Relaxed point defects in Zn2SiO4 (Pnma)

Each is one defect in a periodic cell, named by the atoms that it adds and removes. Nearby atoms may have rearranged, and its site needn't be the most stable one. Unless it was free, the lattice is the bulk crystal's, which may come from another functional.

Co in place of one Zn atom (CoO64Si16Zn31, atomic moments summing to 2.9 μB), relaxed in HSE06:
112
Lattice="0 -6.6572 -10.1281 0 6.6572 -10.1281 10.2786 -6.6572 0" pbc="T T T"
Si 9.327 -4.983 -18.611
Zn 6.73 -3.331 -18.602
O 1.155 -1.665 -18.452
O 9.136 -4.99 -16.993
Zn 3.542 -3.327 -16.846
Si 0.948 -1.667 -16.838
O 6.811 -2.994 -16.672
O 4.522 -1.663 -16.52
O 9.661 -8.322 -16.408
O 1.678 -2.994 -16.242
O 1.672 -0.333 -16.245
Zn 8.683 -6.66 -16.073
Zn 8.677 -3.324 -16.071
Si 6.084 -1.662 -16.078
O 3.999 -4.995 -15.924
O 6.279 -1.663 -14.461
Si 4.194 -4.993 -14.307
Zn 1.601 -3.33 -14.313
Zn 1.598 0.004 -14.314
O 8.606 -6.323 -14.143
O 8.602 -3.663 -14.141
O 0.617 1.667 -13.987
O 5.757 -4.993 -13.867
O 3.462 -6.32 -13.71
O 3.468 -3.66 -13.714
O 3.464 0.335 -13.714
Zn 6.741 -6.654 -13.54
Si 9.333 -4.992 -13.548
Zn 6.737 -3.331 -13.541
Zn 6.74 0.003 -13.538
O 1.139 -1.663 -13.393
O 9.135 -4.994 -11.931
Zn 3.535 -6.661 -11.781
Zn 3.542 -3.324 -11.784
Si 0.945 -1.664 -11.776
Zn 3.538 -0.002 -11.783
O 6.81 -9.651 -11.611
O 6.814 -6.991 -11.609
O 6.811 -2.996 -11.61
O 6.816 -0.336 -11.608
O 4.52 -8.321 -11.455
O 4.522 -1.662 -11.453
O 9.661 -8.323 -11.333
O 9.66 -1.667 -11.337
O 1.673 -7 -11.181
O 1.677 -2.992 -11.182
O 1.673 -0.333 -11.182
O 1.674 3.658 -11.184
Zn 8.674 -9.982 -11.008
Si 6.083 -8.321 -11.016
Zn 8.679 -6.661 -11.007
Zn 8.675 -3.328 -11.007
Si 6.085 -1.664 -11.014
Zn 8.682 -0.003 -11.009
O 3.997 -4.993 -10.859
O 3.999 1.664 -10.862
O 6.277 -8.321 -9.398
O 6.282 -1.665 -9.397
Co 1.598 -6.637 -9.251
Zn 1.603 -3.321 -9.25
Zn 1.597 0.008 -9.253
Zn 1.604 3.33 -9.252
Si 4.199 -4.988 -9.242
Si 4.194 1.662 -9.245
O 8.594 -10.314 -9.078
O 8.608 -6.323 -9.077
O 8.601 -3.663 -9.077
O 8.61 0.339 -9.079
O 0.61 -4.977 -8.923
O 0.617 1.67 -8.925
O 5.76 -4.996 -8.8
O 5.757 1.66 -8.804
O 3.463 0.333 -8.651
O 3.463 -6.314 -8.649
O 3.467 -3.659 -8.649
O 3.469 2.993 -8.648
Zn 6.744 -6.657 -8.475
Si 9.334 -4.991 -8.482
Zn 6.737 -3.332 -8.473
Zn 6.744 0.001 -8.477
O 1.14 -1.658 -8.328
O 9.141 -4.992 -6.865
Zn 3.538 -6.66 -6.72
Zn 3.542 -3.325 -6.717
Si 0.945 -1.662 -6.711
Zn 3.539 -0.002 -6.72
O 6.816 -6.992 -6.545
O 6.814 -2.996 -6.543
O 6.818 -0.336 -6.547
O 4.524 -1.663 -6.392
O 9.662 -8.321 -6.269
O 1.676 -2.992 -6.119
O 1.675 -0.332 -6.116
Si 6.087 -1.664 -5.95
Zn 8.681 -6.658 -5.942
Zn 8.681 -3.325 -5.944
O 4 -4.993 -5.798
O 6.28 -1.663 -4.333
Si 4.194 -4.994 -4.181
Zn 1.601 -3.33 -4.189
Zn 1.599 0.004 -4.187
O 8.605 -6.322 -4.012
O 8.605 -3.661 -4.013
O 0.619 1.666 -3.856
O 5.757 -4.993 -3.74
O 3.466 -3.663 -3.588
Si 9.334 -4.991 -3.418
Zn 6.738 -3.331 -3.414
O 1.142 -1.664 -3.267
O 9.138 -4.991 -1.801
Zn 3.54 -3.327 -1.657
Si 0.944 -1.671 -1.65

Co in place of one Zn atom (CoO64Si16Zn31, charge +2, atomic moments summing to 4.8 μB), relaxed in HSE06:
112
Lattice="0 -6.6572 -10.1281 0 6.6572 -10.1281 10.2786 -6.6572 0" pbc="T T T"
Si 9.329 -5.026 -18.622
Zn 6.77 -3.347 -18.622
O 1.217 -1.584 -18.479
O 9.188 -5.003 -17.006
Zn 3.571 -3.333 -16.854
Si 0.958 -1.637 -16.834
O 6.829 -2.999 -16.691
O 9.665 -8.316 -16.459
O 4.537 -1.661 -16.539
O 1.689 -2.976 -16.285
O 1.674 -0.307 -16.241
Zn 8.676 -6.659 -16.081
Zn 8.689 -3.335 -16.089
Si 6.1 -1.671 -16.088
O 3.996 -4.998 -15.926
O 6.281 -1.671 -14.471
Si 4.196 -4.991 -14.313
Zn 1.602 -3.32 -14.344
Zn 1.592 0.024 -14.297
O 8.617 -6.311 -14.154
O 8.601 -3.666 -14.159
O 0.626 1.692 -13.974
O 5.757 -4.997 -13.865
O 3.453 -6.307 -13.697
O 3.461 -3.662 -13.72
O 3.463 0.352 -13.711
Zn 6.729 -0.004 -13.551
Zn 6.753 -6.654 -13.539
Si 9.339 -4.982 -13.54
Zn 6.737 -3.33 -13.547
O 1.145 -1.661 -13.411
O 9.128 -4.984 -11.93
Zn 3.566 -6.667 -11.79
Zn 3.513 -3.329 -11.792
Si 0.933 -1.664 -11.794
Zn 3.537 -0.007 -11.779
Si 0.928 4.984 -11.739
O 6.813 -9.651 -11.617
O 6.808 -6.991 -11.612
O 6.798 -3.002 -11.619
O 6.785 -0.349 -11.621
O 4.498 -1.679 -11.45
O 4.517 -8.32 -11.432
O 9.648 -8.313 -11.362
O 9.649 -1.66 -11.315
O 1.643 -3.007 -11.193
O 1.669 -0.344 -11.184
O 1.677 3.667 -11.158
Zn 8.682 -9.979 -11.028
Si 6.088 -8.323 -11.009
O 1.673 -7.015 -11.048
Zn 8.677 -6.652 -11.007
Zn 8.653 -3.33 -10.995
Si 6.063 -1.68 -11.013
Zn 8.634 -0.001 -11.026
O 4 1.661 -10.867
O 3.944 -5.003 -10.846
O 6.296 -8.333 -9.396
O 6.266 -1.686 -9.399
Zn 1.596 -3.306 -9.268
Zn 1.597 0.005 -9.256
Si 4.209 1.66 -9.253
Co 1.613 -6.644 -9.22
Si 4.168 -4.983 -9.239
Zn 1.632 3.294 -9.245
O 8.658 -10.337 -9.098
O 8.612 -6.321 -9.08
O 8.593 -3.664 -9.069
O 8.609 0.306 -9.086
O 0.645 -5.08 -8.96
O 0.618 1.673 -8.912
O 5.714 -5.03 -8.776
O 5.773 1.656 -8.817
O 3.464 0.339 -8.654
O 3.486 2.997 -8.653
O 3.368 -6.308 -8.632
O 3.432 -3.671 -8.631
Zn 6.76 -6.668 -8.477
Si 9.331 -4.99 -8.475
Zn 6.722 -3.354 -8.468
Zn 6.729 -0.021 -8.484
O 1.133 -1.668 -8.327
O 9.142 -4.99 -6.859
Zn 3.564 -6.658 -6.653
Zn 3.536 -3.31 -6.705
Si 0.94 -1.659 -6.712
Zn 3.542 0.001 -6.732
O 6.818 -0.336 -6.551
O 6.823 -6.993 -6.548
O 6.806 -2.995 -6.543
O 4.521 -1.656 -6.386
O 9.66 -8.32 -6.263
O 1.672 -2.978 -6.094
O 1.675 -0.332 -6.118
Zn 8.676 -3.321 -5.956
Zn 8.681 -6.654 -5.946
Si 6.085 -1.661 -5.946
O 4.005 -4.977 -5.794
O 6.283 -1.657 -4.331
Si 4.199 -4.977 -4.177
Zn 1.602 -3.295 -4.162
Zn 1.597 0.022 -4.201
O 8.6 -6.312 -4.017
O 8.607 -3.658 -4.022
O 0.618 1.678 -3.869
O 5.761 -4.987 -3.736
O 3.467 -3.651 -3.576
Si 9.335 -4.986 -3.419
Zn 6.741 -3.323 -3.417
O 1.179 -1.614 -3.212
O 9.147 -4.998 -1.802
Zn 3.548 -3.328 -1.645

Co in place of one Zn atom (CoO64Si16Zn31, charge +3, atomic moments summing to 3.8 μB), loosely relaxed in HSE06:
112
Lattice="0 -6.6572 -10.1281 0 6.6572 -10.1281 10.2786 -6.6572 0" pbc="T T T"
Si 9.33 -5.026 -18.621
Zn 6.775 -3.348 -18.623
O 1.212 -1.583 -18.482
O 9.186 -5.002 -17.006
Zn 3.564 -3.331 -16.849
Si 0.953 -1.636 -16.837
O 6.834 -2.989 -16.694
O 9.659 -8.317 -16.461
O 4.532 -1.66 -16.539
O 1.684 -2.975 -16.288
O 1.671 -0.308 -16.243
Zn 8.685 -6.654 -16.076
Zn 8.692 -3.341 -16.081
Si 6.091 -1.672 -16.08
O 4.001 -4.997 -15.927
O 6.278 -1.67 -14.467
Si 4.198 -4.991 -14.313
Zn 1.599 -3.319 -14.346
Zn 1.588 0.024 -14.302
O 8.62 -6.314 -14.152
O 8.604 -3.662 -14.155
O 0.626 1.692 -13.974
O 5.759 -4.996 -13.866
O 3.454 -6.307 -13.7
O 3.462 -3.661 -13.722
O 3.463 0.353 -13.714
Zn 6.734 -0.002 -13.551
Zn 6.757 -6.651 -13.54
Si 9.339 -4.982 -13.541
Zn 6.742 -3.331 -13.548
O 1.146 -1.66 -13.413
O 9.127 -4.985 -11.929
Zn 3.56 -6.665 -11.792
Zn 3.514 -3.334 -11.796
Si 0.933 -1.666 -11.8
Zn 3.535 -0.003 -11.787
Si 0.924 4.985 -11.741
O 6.819 -9.642 -11.618
O 6.815 -7.001 -11.613
O 6.799 -2.994 -11.62
O 6.787 -0.355 -11.621
O 4.493 -1.677 -11.452
O 4.514 -8.321 -11.433
O 9.649 -8.313 -11.36
O 9.645 -1.659 -11.314
O 1.646 -3.003 -11.193
O 1.671 -0.348 -11.183
O 1.672 3.667 -11.16
O 1.67 -7.015 -11.052
Zn 8.689 -9.983 -11.025
Si 6.081 -8.324 -11.003
Zn 8.684 -6.649 -11.007
Zn 8.66 -3.331 -10.997
Si 6.055 -1.679 -11.007
Zn 8.642 0.001 -11.025
O 4.001 1.661 -10.867
O 3.952 -5.003 -10.847
O 6.293 -8.335 -9.392
O 6.259 -1.685 -9.394
Zn 1.597 -3.314 -9.269
Zn 1.59 0.003 -9.258
Si 4.209 1.662 -9.255
Co 1.614 -6.645 -9.224
Si 4.17 -4.984 -9.24
Zn 1.624 3.3 -9.249
O 8.658 -10.336 -9.097
O 8.614 -6.324 -9.079
O 8.592 -3.665 -9.07
O 8.608 0.307 -9.086
O 0.644 -5.08 -8.961
O 0.62 1.671 -8.908
O 5.717 -5.031 -8.775
O 5.771 1.655 -8.814
O 3.373 -6.31 -8.636
O 3.438 -3.668 -8.633
O 3.459 0.344 -8.648
O 3.477 2.989 -8.648
Zn 6.759 -6.667 -8.481
Si 9.331 -4.99 -8.473
Zn 6.722 -3.356 -8.475
Zn 6.735 -0.02 -8.489
O 1.135 -1.67 -8.331
O 9.14 -4.992 -6.858
Zn 3.557 -6.654 -6.659
Zn 3.536 -3.318 -6.712
Si 0.934 -1.66 -6.72
Zn 3.543 0.006 -6.728
O 6.828 -7.005 -6.552
O 6.822 -0.346 -6.556
O 6.809 -2.985 -6.548
O 4.516 -1.655 -6.386
O 9.657 -8.32 -6.266
O 1.679 -2.966 -6.087
O 1.679 -0.34 -6.113
Zn 8.684 -6.651 -5.938
Zn 8.683 -3.324 -5.949
Si 6.079 -1.661 -5.938
O 4.009 -4.976 -5.796
O 6.28 -1.657 -4.327
Si 4.201 -4.977 -4.18
Zn 1.594 0.024 -4.189
Zn 1.6 -3.296 -4.15
O 8.602 -6.315 -4.014
O 8.607 -3.656 -4.018
O 0.618 1.68 -3.869
O 5.764 -4.988 -3.738
O 3.469 -3.652 -3.577
Si 9.335 -4.986 -3.418
Zn 6.744 -3.326 -3.417
O 1.178 -1.614 -3.214
O 9.146 -4.997 -1.802
Zn 3.541 -3.328 -1.648
